Relaxed structures from a DFT study of Nb4N5 (I4/m)

They can include metastable forms and reference structures, such as a clean host or a free molecule. Learned potentials proposed many of the starting structures, and made any amorphous part.

A crystal (Nb4N5), relaxed in rev-vdW-DF2:
{"group": "I4/m", "cell": {"a": 6.87, "c": 4.285}, "sites": [["N", "2b", 0, 0, 0.5], ["N", "8h", 0.0924, 0.306, 0], ["Nb", "8h", 0.1046, 0.2846, 0.5]]}
